Relaxed structures from a DFT study of an adlayer of dmap on Ni-terminated δ-Ni2Si(100) (axes b < a < c)

They can include metastable forms and reference structures, such as a clean host or a free molecule. Learned potentials proposed many of the starting structures, and made any amorphous part.

A slab (C15H36N3Ni48O3Si24), relaxed in rev-vdW-DF2 with the first 32 atoms held:
129
Lattice="10.2355 0 0 -0.551 10.2207 0 0 0 27.5" pbc="T T F"
Ni 0.311 1.679 6
Ni 7.85 4.234 6
Ni 5.154 6.789 6
Ni 2.457 9.344 6
Ni 4.737 0.949 6.646
Ni 2.041 3.504 6.646
Ni 9.58 6.059 6.646
Ni 6.883 8.614 6.646
Si 9.008 0.055 6.872
Si 6.311 2.61 6.872
Si 3.615 5.165 6.872
Si 0.918 7.72 6.872
Si 2.542 1.332 7.232
Si -0.155 3.887 7.232
Si 7.384 6.443 7.232
Si 4.687 8.998 7.232
Ni 8.507 2.226 7.459
Ni 5.81 4.782 7.459
Ni 3.114 7.337 7.459
Ni 0.417 9.892 7.459
Ni 6.777 0.401 8.104
Ni 4.081 2.956 8.104
Ni 1.384 5.511 8.104
Ni 8.923 8.067 8.104
Ni 0.762 2.154 8.508
Ni 8.3 4.709 8.508
Ni 5.604 7.264 8.508
Ni 2.907 9.819 8.508
Ni 9.268 0.329 9.154
Ni 6.571 2.884 9.154
Ni 3.874 5.439 9.154
Ni 1.178 7.994 9.154
Si 4.984 1.225 9.31
Si 2.298 3.771 9.319
Si 7.142 8.879 9.294
Si 9.837 6.327 9.37
Si 8.729 2.474 9.788
Si 6.045 5.014 9.789
Si 3.33 7.577 9.8
Si 0.642 10.129 9.774
Ni 2.775 1.577 9.929
Ni 0.083 4.133 9.924
Ni 7.616 6.686 9.918
Ni 4.92 9.246 9.869
Ni 7.178 0.856 10.54
Ni 4.504 3.401 10.555
Ni 1.769 5.94 10.589
Ni 9.341 8.453 10.58
Ni 0.347 1.75 11.029
Ni 7.944 4.333 10.994
Ni 5.194 6.797 11.043
Ni 2.476 9.396 11.061
Ni 4.663 0.921 11.537
Ni 2.039 3.461 11.55
Ni 6.835 8.54 11.505
Ni 9.577 6.064 11.646
Si 8.937 0.019 11.998
Si 3.588 5.121 12.126
Ni 8.415 2.2 12.228
Si 6.208 2.497 12.157
Ni 5.811 4.701 12.229
Ni 3.082 7.324 12.222
Si 4.646 8.967 12.16
Ni 0.373 9.873 12.174
Si -0.073 3.936 12.281
Si 7.441 6.44 12.321
Si 2.465 1.304 12.361
Si 0.834 7.67 12.354
Ni 6.72 0.322 12.841
Ni 4.058 2.961 12.911
Ni 1.458 5.487 12.994
Ni 8.812 8.179 12.993
O 9.61 3.115 13.699
O 6.994 5.737 13.859
O 2.897 1.709 14.082
H 7.706 0.197 14.543
H 5.944 9.047 14.545
H 3.189 10.073 14.491
H 5.585 7.025 14.664
H 5.513 1.595 14.761
H 8.972 4.697 14.872
C 3.514 0.792 15.031
C 9.504 3.736 14.99
N 1.412 5.136 15.04
C 6.452 6.415 14.993
N 7.96 8.497 14.97
C 6.841 9.46 15.028
H 3.275 4.151 15.091
H -0.155 6.521 15.142
H 1.276 3.05 15.237
H 3.35 5.93 15.217
H 9.329 10.064 15.197
H 7.731 2.595 15.423
H 5.424 4.581 15.437
H 1.452 7.215 15.415
C 0.685 3.932 15.527
C 2.797 5.037 15.533
C 4.782 1.435 15.57
C 0.812 6.347 15.621
C 7.513 7.277 15.684
H -0.283 8.5 15.746
C 9.063 9.134 15.717
H 1.5 0.651 15.771
C 8.704 2.808 15.888
H 8.387 6.641 15.874
H 9.242 1.858 16.032
H 4.539 2.409 16.023
C 5.992 5.348 15.98
H 3.901 8.767 15.985
H 6.599 9.699 16.084
C 2.519 0.521 16.168
H 5.243 0.813 16.351
H 6.859 4.86 16.45
H 0.655 3.988 16.637
H 2.809 4.956 16.642
H 0.686 6.235 16.721
H 7.111 7.583 16.676
H 5.362 5.78 16.773
N 2.042 9.399 16.765
H 8.736 9.366 16.753
H 2.664 1.307 16.949
H 8.536 3.265 16.876
C 3.369 8.831 16.944
H 3.258 7.806 17.333
H 4.001 9.396 17.67
H 0.321 9.812 17.903
C 1.323 9.38 18.029
H 1.214 8.345 18.387
H 1.847 9.968 18.819

A slab (C15H36N3Ni48O3Si24), relaxed in rev-vdW-DF2 with the first 32 atoms held:
129
Lattice="10.2355 0 0 -0.551 10.2207 0 0 0 27.5" pbc="T T F"
Ni 0.311 1.679 6
Ni 7.85 4.234 6
Ni 5.154 6.789 6
Ni 2.457 9.344 6
Ni 4.737 0.949 6.646
Ni 2.041 3.504 6.646
Ni 9.58 6.059 6.646
Ni 6.883 8.614 6.646
Si 9.008 0.055 6.872
Si 6.311 2.61 6.872
Si 3.615 5.165 6.872
Si 0.918 7.72 6.872
Si 2.542 1.332 7.232
Si -0.155 3.887 7.232
Si 7.384 6.443 7.232
Si 4.687 8.998 7.232
Ni 8.507 2.226 7.459
Ni 5.81 4.782 7.459
Ni 3.114 7.337 7.459
Ni 0.417 9.892 7.459
Ni 6.777 0.401 8.104
Ni 4.081 2.956 8.104
Ni 1.384 5.511 8.104
Ni 8.923 8.067 8.104
Ni 0.762 2.154 8.508
Ni 8.3 4.709 8.508
Ni 5.604 7.264 8.508
Ni 2.907 9.819 8.508
Ni 9.268 0.329 9.154
Ni 6.571 2.884 9.154
Ni 3.874 5.439 9.154
Ni 1.178 7.994 9.154
Si 4.985 1.222 9.313
Si 2.295 3.767 9.31
Si 9.838 6.325 9.344
Si 7.14 8.883 9.292
Si 8.729 2.471 9.787
Si 6.05 5.016 9.769
Si 3.337 7.585 9.793
Si 0.639 10.125 9.78
Ni 2.768 1.566 9.929
Ni 0.082 4.13 9.919
Ni 7.625 6.695 9.899
Ni 4.923 9.246 9.881
Ni 4.471 3.37 10.503
Ni 7.168 0.862 10.557
Ni 1.771 5.945 10.58
Ni 9.353 8.469 10.592
Ni 0.349 1.741 11.041
Ni 7.954 4.315 11.029
Ni 5.201 6.811 11.07
Ni 2.479 9.415 11.073
Ni 4.69 0.933 11.542
Ni 2.029 3.47 11.54
Ni 6.882 8.538 11.509
Ni 9.553 6.093 11.603
Si 8.945 0.01 11.985
Ni 5.784 4.685 12.131
Si 3.575 5.142 12.105
Ni 8.429 2.188 12.236
Ni 3.082 7.347 12.209
Si 4.679 8.973 12.18
Ni 0.371 9.871 12.223
Si 2.48 1.31 12.34
Si 6.218 2.493 12.255
Si -0.086 3.943 12.284
Si 7.338 6.339 12.25
Si 0.836 7.673 12.282
Ni 6.743 0.303 12.878
Ni 4.063 3.007 12.877
Ni 1.431 5.518 12.971
Ni 8.83 8.201 13.092
O 9.605 3.152 13.731
O 2.94 1.779 14.036
O 7.685 6.569 13.959
H 4.368 0.327 14.446
H 5.903 7.51 14.475
H 7.976 0.702 14.623
H 6.124 9.625 14.588
H 8.987 4.843 14.764
H 5.708 5.043 14.903
H 1.55 9.737 14.862
C 3.649 0.96 15.004
C 9.476 3.875 14.972
N 1.369 5.269 15.021
C 6.724 6.947 14.962
H 3.234 4.281 15.076
H 3.317 6.055 15.145
C 7.011 10.037 15.137
H -0.252 6.612 15.202
H 1.242 3.185 15.269
H 1.357 7.359 15.312
N 8.046 9.011 15.262
H 10.108 0.212 15.442
H 5.058 2.549 15.361
H 3.579 8.258 15.351
H 7.65 2.838 15.464
C 0.647 4.075 15.532
C 2.764 5.179 15.497
C 6.165 5.713 15.649
C 0.762 6.485 15.599
C 2.588 0.089 15.677
C 4.414 1.871 15.948
C 8.622 3.062 15.927
C 7.49 7.829 15.936
C 9.166 9.581 16.011
H 7.194 0.145 16.133
H 1.827 0.762 16.105
H -0.268 8.843 16.132
H 9.121 2.116 16.184
H 6.963 5.166 16.171
H 8.322 7.238 16.349
H 5.401 5.999 16.389
C 3.629 8.594 16.4
H 4.585 9.148 16.534
H 5.058 1.281 16.618
H 3.731 2.475 16.566
H 0.603 4.157 16.639
H 2.791 5.135 16.607
H 0.737 6.413 16.708
N 2.459 9.385 16.723
H 6.841 8.13 16.786
H 8.449 3.621 16.859
H 8.847 9.929 17.019
H 3.671 7.706 17.053
C 2.488 9.897 18.08
H 2.12 0.246 18.283
H 3.909 0.333 18.304
H 2.528 9.05 18.785

A slab (C15H36N3Ni48O3Si24), relaxed in rev-vdW-DF2 with the first 32 atoms held:
129
Lattice="10.2355 0 0 -0.551 10.2207 0 0 0 27.5" pbc="T T F"
Ni 0.311 1.679 6
Ni 7.85 4.234 6
Ni 5.154 6.789 6
Ni 2.457 9.344 6
Ni 4.737 0.949 6.646
Ni 2.041 3.504 6.646
Ni 9.58 6.059 6.646
Ni 6.883 8.614 6.646
Si 9.008 0.055 6.872
Si 6.311 2.61 6.872
Si 3.615 5.165 6.872
Si 0.918 7.72 6.872
Si 2.542 1.332 7.232
Si -0.155 3.887 7.232
Si 7.384 6.443 7.232
Si 4.687 8.998 7.232
Ni 8.507 2.226 7.459
Ni 5.81 4.782 7.459
Ni 3.114 7.337 7.459
Ni 0.417 9.892 7.459
Ni 6.777 0.401 8.104
Ni 4.081 2.956 8.104
Ni 1.384 5.511 8.104
Ni 8.923 8.067 8.104
Ni 0.762 2.154 8.508
Ni 8.3 4.709 8.508
Ni 5.604 7.264 8.508
Ni 2.907 9.819 8.508
Ni 9.268 0.329 9.154
Ni 6.571 2.884 9.154
Ni 3.874 5.439 9.154
Ni 1.178 7.994 9.154
Si 4.984 1.225 9.31
Si 2.298 3.771 9.318
Si 7.142 8.879 9.294
Si 9.837 6.327 9.37
Si 8.73 2.475 9.787
Si 6.046 5.014 9.789
Si 3.331 7.578 9.8
Si 0.643 10.13 9.773
Ni 2.776 1.578 9.93
Ni 0.084 4.134 9.924
Ni 7.617 6.687 9.918
Ni 4.921 9.246 9.87
Ni 7.178 0.857 10.539
Ni 4.505 3.403 10.555
Ni 1.771 5.942 10.589
Ni 9.343 8.454 10.578
Ni 0.348 1.752 11.029
Ni 7.945 4.335 10.995
Ni 5.196 6.798 11.043
Ni 2.478 9.397 11.061
Ni 4.664 0.923 11.537
Ni 2.041 3.463 11.55
Ni 6.837 8.542 11.505
Ni 9.579 6.066 11.646
Si 8.939 0.022 11.992
Si 3.591 5.123 12.125
Ni 8.416 2.202 12.228
Si 6.209 2.501 12.156
Ni 5.814 4.705 12.233
Ni 3.084 7.326 12.222
Si 4.648 8.968 12.161
Ni 0.376 9.877 12.173
Si -0.072 3.937 12.281
Si 7.444 6.444 12.322
Si 2.467 1.308 12.363
Si 0.837 7.673 12.351
Ni 6.721 0.324 12.84
Ni 4.059 2.965 12.91
Ni 1.46 5.489 12.994
Ni 8.817 8.185 12.991
O 9.611 3.119 13.7
O 6.999 5.753 13.864
O 2.899 1.717 14.085
H 7.738 0.223 14.54
H 5.967 9.082 14.538
H 3.204 10.089 14.494
H 5.599 7.055 14.663
H 5.521 1.619 14.759
H 8.977 4.705 14.869
C 3.524 0.807 15.034
C 9.507 3.743 14.989
N 1.415 5.138 15.04
C 6.462 6.441 14.995
N 7.979 8.518 14.965
C 6.867 9.488 15.024
H 3.278 4.153 15.092
H -0.151 6.524 15.14
H 1.278 3.053 15.236
H 3.354 5.932 15.216
H 9.358 10.077 15.182
H 7.728 2.61 15.425
H 5.427 4.614 15.448
H 1.458 7.217 15.414
C 0.688 3.936 15.527
C 2.801 5.039 15.533
C 4.791 1.457 15.569
C 0.816 6.35 15.62
C 7.527 7.301 15.683
H -0.261 8.512 15.736
C 9.089 9.151 15.708
H 1.514 0.662 15.788
C 8.703 2.821 15.89
H 8.399 6.662 15.873
H 9.236 1.869 16.039
H 4.543 2.432 16.019
C 5.997 5.382 15.988
H 3.925 8.786 15.971
H 6.624 9.727 16.079
C 2.536 0.529 16.176
H 5.255 0.839 16.352
H 6.862 4.893 16.461
H 0.658 3.991 16.637
H 2.813 4.96 16.641
H 0.691 6.239 16.72
H 7.128 7.612 16.674
H 8.766 9.388 16.744
H 5.367 5.82 16.777
N 2.065 9.403 16.762
H 8.535 3.282 16.876
C 3.395 8.841 16.932
H 2.687 1.309 16.962
H 3.292 7.812 17.314
H 4.026 9.404 17.66
H 0.347 9.799 17.911
C 1.351 9.372 18.028
H 1.25 8.333 18.38
H 1.876 9.956 18.82

A slab (C15H36N3Ni48O3Si24), relaxed in rev-vdW-DF2 with the first 32 atoms held:
129
Lattice="10.2355 0 0 -0.551 10.2207 0 0 0 27.5" pbc="T T F"
Ni 0.311 1.679 6
Ni 7.85 4.234 6
Ni 5.154 6.789 6
Ni 2.457 9.344 6
Ni 4.737 0.949 6.646
Ni 2.041 3.504 6.646
Ni 9.58 6.059 6.646
Ni 6.883 8.614 6.646
Si 9.008 0.055 6.872
Si 6.311 2.61 6.872
Si 3.615 5.165 6.872
Si 0.918 7.72 6.872
Si 2.542 1.332 7.232
Si -0.155 3.887 7.232
Si 7.384 6.443 7.232
Si 4.687 8.998 7.232
Ni 8.507 2.226 7.459
Ni 5.81 4.782 7.459
Ni 3.114 7.337 7.459
Ni 0.417 9.892 7.459
Ni 6.777 0.401 8.104
Ni 4.081 2.956 8.104
Ni 1.384 5.511 8.104
Ni 8.923 8.067 8.104
Ni 0.762 2.154 8.508
Ni 8.3 4.709 8.508
Ni 5.604 7.264 8.508
Ni 2.907 9.819 8.508
Ni 9.268 0.329 9.154
Ni 6.571 2.884 9.154
Ni 3.874 5.439 9.154
Ni 1.178 7.994 9.154
Si 4.985 1.225 9.312
Si 2.298 3.77 9.32
Si 7.142 8.879 9.293
Si 9.834 6.327 9.371
Si 8.725 2.475 9.79
Si 6.045 5.012 9.789
Si 3.331 7.577 9.798
Si 0.644 10.129 9.772
Ni 2.775 1.575 9.931
Ni 0.082 4.133 9.922
Ni 7.614 6.687 9.921
Ni 4.922 9.245 9.869
Ni 7.17 0.859 10.546
Ni 4.502 3.394 10.549
Ni 1.766 5.94 10.585
Ni 9.345 8.453 10.58
Ni 0.344 1.749 11.026
Ni 7.944 4.337 11.001
Ni 5.194 6.798 11.046
Ni 2.482 9.398 11.059
Ni 4.675 0.922 11.538
Ni 2.037 3.454 11.549
Ni 6.839 8.542 11.505
Ni 9.563 6.068 11.648
Si 8.941 0.025 11.975
Si 3.586 5.125 12.118
Ni 8.407 2.2 12.225
Si 6.198 2.49 12.213
Ni 5.813 4.702 12.216
Ni 3.076 7.324 12.218
Si 4.648 8.961 12.158
Ni 0.38 9.879 12.175
Si -0.081 3.931 12.274
Si 7.43 6.451 12.342
Si 0.83 7.67 12.335
Si 2.486 1.295 12.363
Ni 6.719 0.31 12.856
Ni 4.053 2.98 12.91
Ni 1.444 5.48 12.979
Ni 8.82 8.204 12.997
O 9.594 3.105 13.69
O 7.009 5.818 13.912
O 2.919 1.713 14.076
H 4.281 0.193 14.448
H 7.838 0.326 14.539
H 6.016 9.227 14.491
H 5.593 7.156 14.625
H 8.925 4.699 14.83
C 3.664 0.906 15.03
C 9.456 3.741 14.971
N 1.353 5.138 15.022
C 6.435 6.539 15.003
N 7.989 8.593 14.993
C 6.916 9.608 15.011
H 3.221 4.174 15.102
H -0.247 6.489 15.099
H 5.194 2.413 15.154
H 3.283 5.952 15.191
H 9.463 10.075 15.219
H 1.224 3.055 15.259
H 1.354 7.215 15.306
H 1.608 9.605 15.273
H 7.671 2.614 15.386
C 0.628 3.942 15.527
H 5.338 4.75 15.466
C 2.736 5.062 15.525
C 0.731 6.351 15.57
C 7.483 7.399 15.715
C 4.572 1.813 15.841
H -0.302 8.477 15.831
C 9.108 9.185 15.756
C 2.651 0.161 15.902
C 8.635 2.833 15.868
H 9.165 1.884 16.046
C 5.92 5.509 16.002
H 8.335 6.749 15.954
H 4.377 9.053 16.143
H 6.637 9.857 16.056
H 1.874 0.887 16.2
H 5.23 1.223 16.495
H 3.984 2.488 16.484
H 6.764 5.002 16.496
H 3.116 7.841 16.477
H 0.584 4.021 16.634
H 2.746 5.005 16.635
H 0.631 6.281 16.676
H 7.052 7.737 16.683
H 8.445 3.312 16.841
H 5.292 5.977 16.775
H 8.779 9.468 16.779
C 3.617 8.75 16.874
N 2.692 9.842 17.126
H 4.129 8.475 17.811
H 1.071 8.602 17.819
C 1.699 9.472 18.119
H 1.582 0.104 18.314
H 2.204 9.207 19.061

A slab (C20H48N4Ni48O4Si24), relaxed in rev-vdW-DF2 with the first 32 atoms held:
148
Lattice="10.2355 0 0 -0.551 10.2207 0 0 0 27.5" pbc="T T F"
Ni 0.311 1.679 6
Ni 7.85 4.234 6
Ni 5.154 6.789 6
Ni 2.457 9.344 6
Ni 4.737 0.949 6.646
Ni 2.041 3.504 6.646
Ni 9.58 6.059 6.646
Ni 6.883 8.614 6.646
Si 9.008 0.055 6.872
Si 6.311 2.61 6.872
Si 3.615 5.165 6.872
Si 0.918 7.72 6.872
Si 2.542 1.332 7.232
Si -0.155 3.887 7.232
Si 7.384 6.443 7.232
Si 4.687 8.998 7.232
Ni 8.507 2.226 7.459
Ni 5.81 4.782 7.459
Ni 3.114 7.337 7.459
Ni 0.417 9.892 7.459
Ni 6.777 0.401 8.104
Ni 4.081 2.956 8.104
Ni 1.384 5.511 8.104
Ni 8.923 8.067 8.104
Ni 0.762 2.154 8.508
Ni 8.3 4.709 8.508
Ni 5.604 7.264 8.508
Ni 2.907 9.819 8.508
Ni 9.268 0.329 9.154
Ni 6.571 2.884 9.154
Ni 3.874 5.439 9.154
Ni 1.178 7.994 9.154
Si 9.838 6.315 9.34
Si 7.135 8.875 9.255
Si 4.964 1.236 9.4
Si 2.298 3.759 9.37
Si 8.723 2.477 9.766
Si 6.049 5.002 9.781
Si 3.36 7.585 9.757
Si 0.652 10.169 9.76
Ni 0.087 4.13 9.94
Ni 7.637 6.687 9.907
Ni 4.919 9.25 9.88
Ni 2.759 1.587 10.017
Ni 1.801 5.923 10.532
Ni 9.379 8.518 10.51
Ni 7.092 0.832 10.563
Ni 4.476 3.367 10.626
Ni 0.365 1.82 11.018
Ni 7.943 4.317 11.046
Ni 2.504 9.435 11.005
Ni 5.258 6.802 11.064
Ni 6.898 8.558 11.458
Ni 9.59 5.977 11.596
Ni 4.651 0.948 11.688
Ni 2.024 3.531 11.655
Si 8.942 0.015 11.939
Si 0.898 7.716 11.981
Ni 8.448 2.218 12.097
Si 3.624 5.128 12.123
Ni 3.156 7.373 12.104
Ni 5.838 4.709 12.196
Si 4.728 9.019 12.177
Ni 0.359 9.912 12.163
Si 6.213 2.486 12.303
Si 7.378 6.373 12.286
Si 2.523 1.478 12.479
Si -0.088 3.86 12.531
Ni 8.958 8.06 12.812
Ni 1.473 5.671 12.893
Ni 6.845 0.279 12.952
Ni 4.122 3.061 13.201
O 1.504 0.886 13.776
O 7.732 6.854 13.971
O 9.866 3.423 14.166
H 5.936 7.87 14.215
H 2.836 9.302 14.235
H 9.18 0.926 14.685
H 3.287 7.23 14.729
H 8.51 8.942 14.73
H 3.665 5.498 14.819
C 6.822 7.603 14.822
H 9.43 5.287 14.892
N 1.61 5.958 14.877
N 6.801 10.128 14.912
C 1.691 0.157 15.026
H 3.726 0.644 15.04
H 7.787 1.971 14.965
H 1.216 7.989 15.002
H 0.426 9.544 14.951
O 3.931 2.796 15.086
H -0.248 6.998 15.077
C 2.579 9.945 15.091
H 6.429 3.698 15.21
H 1.852 3.888 15.219
C 9.964 4.386 15.232
C 3.01 6.282 15.211
C 7.53 8.887 15.247
C 8.248 1.026 15.252
C 0.795 7.069 15.399
H 5.568 0.869 15.482
C 1.193 4.711 15.542
H 4.969 9.311 15.538
H 5.888 5.84 15.61
C 5.587 10.192 15.739
H 0.411 1.615 15.907
C 6.408 6.729 15.983
H 2.825 9.418 16.02
C 1.244 0.986 16.236
C 6.033 3.429 16.204
C 4.517 3.462 16.184
H 4.217 4.522 16.196
H 8.46 1.012 16.336
H 8.325 3.467 16.326
H 3.125 6.374 16.311
H 7.746 8.892 16.337
H 2.062 1.66 16.536
H 6.391 2.434 16.488
C 9.303 3.907 16.511
H 0.842 7.081 16.506
H 1.324 4.851 16.638
H 7.287 6.405 16.564
H 5.733 7.281 16.657
H 5.853 10.21 16.818
H 9.936 3.188 17.041
H 6.421 4.129 16.954
H 9.166 4.773 17.181
N 0.768 0.151 17.364
H 1.673 8.827 17.385
H 4.149 1.763 17.457
C 3.984 2.854 17.498
H 2.884 3.023 17.559
H 9.449 1.463 17.95
C 1.265 9.606 18.035
H 4.709 5.383 18.115
H 2.658 0.022 18.391
C 0.097 0.968 18.371
N 4.634 3.36 18.707
H 0.758 1.753 18.805
C 4.333 4.764 18.941
H 0.829 9.104 18.911
H 3.236 4.951 19.041
H 9.994 0.322 19.194
H 4.536 1.51 19.694
C 4.257 2.561 19.861
H 4.822 5.097 19.868
H 3.161 2.596 20.07
H 4.785 2.924 20.755

A slab (C20H48N4Ni48O4Si24), relaxed in rev-vdW-DF2 with the first 32 atoms held:
148
Lattice="10.2355 0 0 -0.551 10.2207 0 0 0 27.5" pbc="T T F"
Ni 0.311 1.679 6
Ni 7.85 4.234 6
Ni 5.154 6.789 6
Ni 2.457 9.344 6
Ni 4.737 0.949 6.646
Ni 2.041 3.504 6.646
Ni 9.58 6.059 6.646
Ni 6.883 8.614 6.646
Si 9.008 0.055 6.872
Si 6.311 2.61 6.872
Si 3.615 5.165 6.872
Si 0.918 7.72 6.872
Si 2.542 1.332 7.232
Si -0.155 3.887 7.232
Si 7.384 6.443 7.232
Si 4.687 8.998 7.232
Ni 8.507 2.226 7.459
Ni 5.81 4.782 7.459
Ni 3.114 7.337 7.459
Ni 0.417 9.892 7.459
Ni 6.777 0.401 8.104
Ni 4.081 2.956 8.104
Ni 1.384 5.511 8.104
Ni 8.923 8.067 8.104
Ni 0.762 2.154 8.508
Ni 8.3 4.709 8.508
Ni 5.604 7.264 8.508
Ni 2.907 9.819 8.508
Ni 9.268 0.329 9.154
Ni 6.571 2.884 9.154
Ni 3.874 5.439 9.154
Ni 1.178 7.994 9.154
Si 9.837 6.316 9.341
Si 7.135 8.874 9.258
Si 4.966 1.234 9.393
Si 2.299 3.76 9.365
Si 8.725 2.477 9.765
Si 6.05 5.005 9.779
Si 3.358 7.585 9.758
Si 0.65 10.166 9.763
Ni 0.089 4.131 9.941
Ni 7.635 6.688 9.91
Ni 4.916 9.248 9.884
Ni 2.761 1.586 10.007
Ni 1.801 5.927 10.534
Ni 9.38 8.515 10.519
Ni 7.094 0.829 10.553
Ni 4.479 3.367 10.622
Ni 0.372 1.811 11.016
Ni 7.944 4.318 11.046
Ni 2.494 9.436 11.01
Ni 5.254 6.803 11.065
Ni 6.891 8.559 11.46
Ni 2.035 3.525 11.646
Ni 9.589 5.985 11.6
Ni 4.648 0.946 11.677
Si 8.94 0.009 11.943
Si 0.893 7.714 12.003
Ni 8.447 2.209 12.088
Si 3.626 5.13 12.116
Ni 3.154 7.378 12.109
Ni 5.838 4.712 12.194
Si 4.715 9.024 12.184
Ni 0.354 9.903 12.185
Si 6.213 2.492 12.279
Si 7.374 6.379 12.3
Si 2.524 1.464 12.48
Si -0.086 3.861 12.472
Ni 8.949 8.058 12.827
Ni 6.836 0.29 12.932
Ni 1.488 5.677 12.898
Ni 4.116 3.046 13.186
O 1.524 0.854 13.775
O 7.7 6.875 13.994
O 9.856 3.435 14.103
H 5.903 7.901 14.189
H 2.769 9.259 14.531
H 9.135 0.966 14.696
H 9.535 5.362 14.702
H 8.468 8.976 14.742
H 3.696 5.404 14.836
H 3.379 7.154 14.752
C 6.776 7.641 14.817
H 7.74 2.015 14.944
N 1.655 5.946 14.892
N 6.758 10.169 14.888
H 1.254 7.986 15.003
C 1.622 0.247 15.096
O 3.885 2.725 15.054
H 1.837 3.872 15.149
H 6.209 3.929 15.138
C 9.959 4.439 15.128
H 0.328 9.653 15.054
C 8.193 1.069 15.245
C 3.068 6.212 15.228
H -0.186 6.979 15.239
C 7.477 8.928 15.24
H 3.663 0.629 15.268
C 2.469 9.965 15.322
H 5.525 0.926 15.394
C 1.19 4.687 15.506
C 0.884 7.067 15.454
H 4.901 9.37 15.472
H 5.784 5.926 15.647
C 6.075 0.024 15.681
H 0.207 1.655 15.888
C 6.332 6.805 15.995
H 1.906 2.097 16.093
C 5.927 3.538 16.131
H 8.093 3.936 16.051
C 1.195 1.262 16.158
C 4.432 3.33 16.207
H 8.381 1.071 16.337
H 6.442 2.589 16.305
C 9.129 4.087 16.342
H 3.185 6.297 16.328
H 7.655 8.933 16.335
H 2.576 9.497 16.313
H 3.951 4.31 16.38
H 1.302 4.769 16.61
H 7.2 6.469 16.585
H 1.042 7.094 16.552
H 5.675 7.396 16.654
H 6.313 0.054 16.765
H 9.493 3.192 16.856
H 6.266 4.224 16.916
H 9.167 4.924 17.059
H 0.293 8.939 17.051
H 4.434 1.439 17.263
N 1.241 0.735 17.535
C 4.122 2.475 17.456
H 3.034 2.449 17.629
H 9.108 9.818 17.693
C -0.02 9.709 17.761
H 1.214 2.699 18.319
H 4.527 4.995 18.359
C 0.763 1.713 18.502
H 9.891 1.834 18.474
N 4.818 2.928 18.666
H 0.208 9.346 18.776
C 4.341 4.224 19.12
H 3.247 4.224 19.347
H 5.107 0.976 19.379
H 1.037 1.392 19.519
C 4.7 1.938 19.724
H 3.646 1.766 20.045
H 4.877 4.515 20.036
H 5.275 2.263 20.604
